Relaxed structures: P4/nmm SnO(001) on R-3m NiBr2(0001)

5 cells of SnO(001) on 6 of NiBr2(0001), with [100] along [11-20]; the film is strained by −0.3% and −4.1% in the plane and +1.9% along its normal. The learned potential PET-MAD placed the film on the substrate, for up to three pairs of terminations. DFT then relaxed up to 6 Å on each side of the interface, with the rest of the substrate held and the rest of the film rigid, and the same atoms of each slab alone.

The interface (36 Br, 18 Ni, 50 O and 50 Sn atoms), relaxed in r2SCAN+rVV10:
154
Lattice="3.6429 0 0 0 18.929 0 0 0 53.76" pbc="T T F"
Br 0 0 6.508
Br 1.821 3.155 6.508
Br 0 6.31 6.508
Br 1.821 9.464 6.508
Br 0 12.619 6.508
Br 1.821 15.774 6.508
Ni 1.821 1.052 7.927
Ni 0 4.206 7.927
Ni 1.821 7.361 7.927
Ni 0 10.516 7.927
Ni 1.821 13.671 7.927
Ni 0 16.826 7.927
Br 0 2.103 9.345
Br 1.821 5.258 9.345
Br 0 8.413 9.345
Br 1.821 11.568 9.345
Br 0 14.723 9.345
Br 1.821 17.877 9.345
Br 1.821 1.052 12.579
Br 0 4.206 12.579
Br 1.821 7.361 12.579
Br 0 10.516 12.579
Br 1.821 13.671 12.579
Br 0 16.826 12.579
Ni 0 2.103 13.998
Ni 1.821 5.258 13.998
Ni 0 8.413 13.998
Ni 1.821 11.568 13.998
Ni 0 14.723 13.998
Ni 1.821 17.877 13.998
Br 0 0 15.417
Br 1.821 3.155 15.417
Br 0 6.31 15.417
Br 1.821 9.464 15.417
Br 0 12.619 15.417
Br 1.821 15.774 15.417
Br 3.642 2.106 18.64
Br 1.819 5.258 18.626
Br 3.642 8.421 18.652
Br 1.826 11.569 18.674
Br 0.006 14.72 18.676
Br 1.824 17.871 18.656
Ni 3.641 6.304 20.041
Ni 0.003 0.004 20.058
Ni 1.82 3.161 20.05
Ni 1.821 9.463 20.077
Ni 0.005 12.618 20.09
Ni 1.827 15.778 20.089
Br 1.824 1.067 21.469
Br 3.64 4.208 21.474
Br 1.82 7.342 21.459
Br 3.643 10.504 21.516
Br 1.827 13.674 21.518
Br 0.006 16.843 21.514
Sn 1.787 4.16 25.225
Sn 1.786 11.723 25.219
Sn 1.784 15.545 25.221
Sn 1.784 0.356 25.267
Sn 1.775 7.971 25.261
O 1.787 2.266 26.394
O 1.778 6.058 26.387
O 1.779 9.857 26.418
O 1.784 13.633 26.351
O 1.779 17.406 26.429
O 3.606 0.371 26.506
O 3.609 4.164 26.457
O 3.597 7.957 26.498
O 3.607 11.733 26.453
O 3.606 15.529 26.456
Sn 3.608 2.279 27.602
Sn 3.599 6.051 27.597
Sn 3.601 9.859 27.615
Sn 3.606 13.632 27.569
Sn 3.601 17.399 27.622
Sn 1.782 0.379 30.104
Sn 1.782 4.165 30.104
Sn 1.782 7.95 30.104
Sn 1.782 11.736 30.104
Sn 1.782 15.522 30.104
O 1.782 2.272 31.246
O 1.782 6.058 31.246
O 1.782 9.843 31.246
O 1.782 13.629 31.246
O 1.782 17.415 31.246
O 3.603 0.379 31.317
O 3.603 4.164 31.317
O 3.603 7.95 31.317
O 3.603 11.736 31.317
O 3.603 15.522 31.317
Sn 3.604 2.271 32.461
Sn 3.604 6.057 32.461
Sn 3.604 9.842 32.461
Sn 3.604 13.628 32.461
Sn 3.604 17.414 32.461
Sn 1.782 0.379 34.965
Sn 1.782 4.165 34.965
Sn 1.782 7.95 34.965
Sn 1.782 11.736 34.965
Sn 1.782 15.522 34.965
O 1.782 2.272 36.108
O 1.782 6.058 36.108
O 1.782 9.843 36.108
O 1.782 13.629 36.108
O 1.782 17.415 36.108
O 3.603 0.379 36.178
O 3.603 4.164 36.178
O 3.603 7.95 36.178
O 3.603 11.736 36.178
O 3.603 15.522 36.178
Sn 3.604 2.271 37.322
Sn 3.604 6.057 37.322
Sn 3.604 9.842 37.322
Sn 3.604 13.628 37.322
Sn 3.604 17.414 37.322
Sn 1.782 0.379 39.827
Sn 1.782 4.165 39.827
Sn 1.782 7.95 39.827
Sn 1.782 11.736 39.827
Sn 1.782 15.522 39.827
O 3.603 0.379 41.04
O 1.782 2.272 40.97
O 3.603 4.164 41.04
O 1.782 6.058 40.97
O 3.603 7.95 41.04
O 1.782 9.843 40.97
O 3.603 11.736 41.04
O 1.782 13.629 40.97
O 3.603 15.522 41.04
O 1.782 17.415 40.97
Sn 3.604 2.271 42.184
Sn 3.604 6.057 42.184
Sn 3.604 9.842 42.184
Sn 3.604 13.628 42.184
Sn 3.604 17.414 42.184
Sn 1.777 0.382 44.804
Sn 1.777 4.168 44.804
Sn 1.777 7.954 44.804
Sn 1.777 11.74 44.804
Sn 1.777 15.525 44.804
O 1.776 2.275 45.942
O 1.776 6.061 45.942
O 1.776 9.847 45.942
O 1.776 13.633 45.942
O 1.776 17.418 45.942
O 3.597 0.382 46.02
O 3.597 4.168 46.02
O 3.597 7.954 46.02
O 3.597 11.74 46.02
O 3.597 15.525 46.02
Sn 3.598 2.274 47.172
Sn 3.598 6.06 47.172
Sn 3.598 9.845 47.172
Sn 3.598 13.631 47.172
Sn 3.598 17.417 47.172

The strained slab of P4/nmm SnO(001) alone (50 O and 50 Sn atoms), relaxed in r2SCAN+rVV10:
100
Lattice="3.6429 0 0 0 18.929 0 0 0 35.84" pbc="T T F"
Sn 1.782 0.371 6.937
Sn 1.782 4.156 6.936
Sn 1.783 7.942 6.938
Sn 1.783 11.728 6.937
Sn 1.782 15.514 6.937
O 1.782 2.264 8.081
O 1.783 6.048 8.081
O 1.783 9.836 8.081
O 1.782 13.621 8.081
O 1.782 17.407 8.081
O 3.603 0.371 8.159
O 3.603 4.157 8.159
O 3.604 7.942 8.16
O 3.604 11.728 8.159
O 3.603 15.514 8.159
Sn 3.603 2.264 9.3
Sn 3.604 6.049 9.3
Sn 3.604 9.835 9.3
Sn 3.604 13.621 9.3
Sn 3.603 17.407 9.3
Sn 1.786 0.369 11.88
Sn 1.786 4.154 11.88
Sn 1.786 7.94 11.88
Sn 1.786 11.726 11.88
Sn 1.786 15.512 11.88
O 1.786 2.262 13.023
O 1.786 6.047 13.023
O 1.786 9.833 13.023
O 1.786 13.619 13.023
O 1.786 17.405 13.023
O 3.607 0.368 13.093
O 3.607 4.154 13.093
O 3.607 7.94 13.093
O 3.607 11.726 13.093
O 3.607 15.512 13.093
Sn 3.607 2.261 14.237
Sn 3.607 6.046 14.237
Sn 3.607 9.832 14.237
Sn 3.607 13.618 14.237
Sn 3.607 17.404 14.237
Sn 1.786 0.369 16.742
Sn 1.786 4.154 16.742
Sn 1.786 7.94 16.742
Sn 1.786 11.726 16.742
Sn 1.786 15.512 16.742
O 1.786 2.262 17.884
O 1.786 6.047 17.884
O 1.786 9.833 17.884
O 1.786 13.619 17.884
O 1.786 17.405 17.884
O 3.607 0.368 17.954
O 3.607 4.154 17.954
O 3.607 7.94 17.954
O 3.607 11.726 17.954
O 3.607 15.512 17.954
Sn 3.607 2.261 19.099
Sn 3.607 6.046 19.099
Sn 3.607 9.832 19.099
Sn 3.607 13.618 19.099
Sn 3.607 17.404 19.099
Sn 1.786 0.369 21.603
Sn 1.786 4.154 21.603
Sn 1.786 7.94 21.603
Sn 1.786 11.726 21.603
Sn 1.786 15.512 21.603
O 1.786 2.262 22.746
O 1.786 6.047 22.746
O 1.786 9.833 22.746
O 1.786 13.619 22.746
O 1.786 17.405 22.746
O 3.607 0.368 22.816
O 3.607 4.154 22.816
O 3.607 7.94 22.816
O 3.607 11.726 22.816
O 3.607 15.512 22.816
Sn 3.607 2.261 23.96
Sn 3.607 6.046 23.96
Sn 3.607 9.832 23.96
Sn 3.607 13.618 23.96
Sn 3.607 17.404 23.96
Sn 1.781 0.372 26.58
Sn 1.781 4.158 26.58
Sn 1.781 7.944 26.58
Sn 1.781 11.729 26.58
Sn 1.781 15.515 26.58
O 1.779 2.265 27.719
O 1.779 6.051 27.719
O 1.779 9.837 27.719
O 1.779 13.622 27.719
O 1.779 17.408 27.719
O 3.601 0.372 27.797
O 3.601 4.158 27.797
O 3.601 7.944 27.797
O 3.601 11.729 27.797
O 3.601 15.515 27.797
Sn 3.602 2.264 28.948
Sn 3.602 6.05 28.948
Sn 3.602 9.835 28.948
Sn 3.602 13.621 28.948
Sn 3.602 17.407 28.948
